Relaxed crystal structures

BaPt(BO3)2 (R-3), relaxed in r2SCAN:
{"group": "R-3", "cell": {"a": 4.919, "c": 17.923}, "sites": [["Ba", "3a", 0, 0, 0], ["Pt", "3b", 0, 0, 0.5], ["B", "6c", 0, 0, 0.2252], ["O", "18f", 0.0336, 0.4142, 0.898]]}

Ba4Pt3O9 (P1), relaxed in r2SCAN:
{"group": "P1", "cell": {"a": 8.625, "b": 10.062, "c": 10.114, "alpha": 119.44, "beta": 90.03, "gamma": 90.05}, "sites": [["Ba", "1a", 0, 0, 0], ["Ba", "1a", 0.0003, 0.3587, 0.705], ["Ba", "1a", 0.006, 0.7058, 0.3456], ["Ba", "1a", 0.2496, 0.6862, 0.6761], ["Ba", "1a", 0.2521, 0.0129, 0.3415], ["Ba", "1a", 0.2564, 0.3415, 0.0135], ["Ba", "1a", 0.5007, 0.0079, 0.0282], ["Ba", "1a", 0.5036, 0.6773, 0.3383], ["Ba", "1a", 0.5048, 0.3824, 0.6806], ["Ba", "1a", 0.7521, 0.0374, 0.3664], ["Ba", "1a", 0.7526, 0.6886, 0.6647], ["Ba", "1a", 0.7549, 0.3225, 0.0172], ["Pt", "1a", 0.0909, 0.6788, 0.003], ["Pt", "1a", 0.172, 0.0162, 0.6704], ["Pt", "1a", 0.3327, 0.3379, 0.3362], ["Pt", "1a", 0.4133, 0.6797, 0.0039], ["Pt", "1a", 0.5103, 0.0922, 0.7504], ["Pt", "1a", 0.6562, 0.34, 0.3395], ["Pt", "1a", 0.7518, 0.6815, 0.084], ["Pt", "1a", 0.8486, 0.0175, 0.6725], ["Pt", "1a", 0.9945, 0.4174, 0.4133], ["O", "1a", 0.0092, 0.8675, 0.6677], ["O", "1a", 0.0095, 0.0331, 0.53], ["O", "1a", 0.0118, 0.1699, 0.8375], ["O", "1a", 0.1759, 0.4795, 0.326], ["O", "1a", 0.1798, 0.3459, 0.4903], ["O", "1a", 0.2197, 0.1638, 0.1708], ["O", "1a", 0.2509, 0.8271, 0.0068], ["O", "1a", 0.2527, 0.5301, 0.8586], ["O", "1a", 0.2538, 0.6741, 0.1567], ["O", "1a", 0.2846, 0.8511, 0.4972], ["O", "1a", 0.3269, 0.0077, 0.8136], ["O", "1a", 0.327, 0.1707, 0.6794], ["O", "1a", 0.4942, 0.1979, 0.3554], ["O", "1a", 0.4948, 0.5036, 0.4872], ["O", "1a", 0.4963, 0.3361, 0.188], ["O", "1a", 0.5272, 0.69, 0.8354], ["O", "1a", 0.5644, 0.828, 0.1615], ["O", "1a", 0.5699, 0.5312, 0.0076], ["O", "1a", 0.6947, 0.0091, 0.8182], ["O", "1a", 0.6963, 0.178, 0.6872], ["O", "1a", 0.7307, 0.8528, 0.4996], ["O", "1a", 0.774, 0.1623, 0.1764], ["O", "1a", 0.8071, 0.3567, 0.5009], ["O", "1a", 0.8112, 0.4866, 0.3331], ["O", "1a", 0.9348, 0.5326, 0.0115], ["O", "1a", 0.9387, 0.8311, 0.155], ["O", "1a", 0.9765, 0.6792, 0.831]]}
